Relaxed crystal structures

Tl6TaVS8 (P-43m), relaxed in r2SCAN:
{"group": "P-43m", "cell": {"a": 7.671}, "sites": [["Tl", "3c", 0, 0.5, 0.5], ["Tl", "3d", 0.5, 0, 0], ["Ta", "1a", 0, 0, 0], ["V", "1b", 0.5, 0.5, 0.5], ["S", "4e", 0.1713, 0.1713, 0.1713], ["S", "4e", 0.6624, 0.6624, 0.6624]]}

Tl3TaS4 (I-43m), relaxed in r2SCAN:
{"group": "I-43m", "cell": {"a": 7.747}, "sites": [["Tl", "6b", 0, 0.5, 0.5], ["Ta", "2a", 0, 0, 0], ["S", "8c", 0.1698, 0.1698, 0.1698]]}

Tl3TaS4 (P63), relaxed in r2SCAN:
{"group": "P6_3", "cell": {"a": 10.03, "c": 6.336}, "sites": [["Tl", "6c", 0.3564, 0.3042, 0.35], ["Ta", "2b", "2/3", "1/3", -0.024], ["S", "2b", "2/3", "1/3", 0.3351], ["S", "6c", 0.4529, 0.3424, 0.8769]]}

Tl3TaS4 (Pmn21), relaxed in r2SCAN:
{"group": "Pmn2_1", "cell": {"a": 8.946, "b": 9.347, "c": 6.277}, "sites": [["Tl", "4b", 0.1993, 0.3351, 0.986], ["Tl", "2a", 0.5, 0.8956, 0.9908], ["Ta", "2a", 0, 0.7876, 0.0935], ["S", "4b", 0.2159, 0.6742, 0.9959], ["S", "2a", 0, 0.0231, 1.0068], ["S", "2a", 0, 0.7818, 0.4578]]}

Tl3TaS4 (R3c), relaxed in r2SCAN:
{"group": "R3c", "cell": {"a": 9.725, "c": 18.749}, "sites": [["Tl", "18b", 0.3436, 0.2822, 0.0833], ["Ta", "6a", 0, 0, -0.0334], ["S", "6a", 0, 0, 0.0883], ["S", "18b", 0.2342, 0.2077, 0.9288]]}

Tl3TaS4 (I-42d), relaxed in r2SCAN:
{"group": "I-42d", "cell": {"a": 11.031, "c": 7.955}, "sites": [["Tl", "4b", 0, 0, 0.5], ["Tl", "8d", 0.2248, 0.25, 0.125], ["Ta", "4a", 0, 0, 0], ["S", "16e", 0.1661, 0.9701, 0.1645]]}

Tl3TaS4 (R32), relaxed in r2SCAN:
{"group": "R32", "cell": {"a": 7.964, "c": 29.719}, "sites": [["Tl", "9d", 0.739, 0, 0], ["Tl", "9e", 0.2881, 0, 0.5], ["Ta", "6c", 0, 0, 0.2556], ["S", "6c", 0, 0, 0.3332], ["S", "18f", 0.2938, 0.234, 0.2306]]}
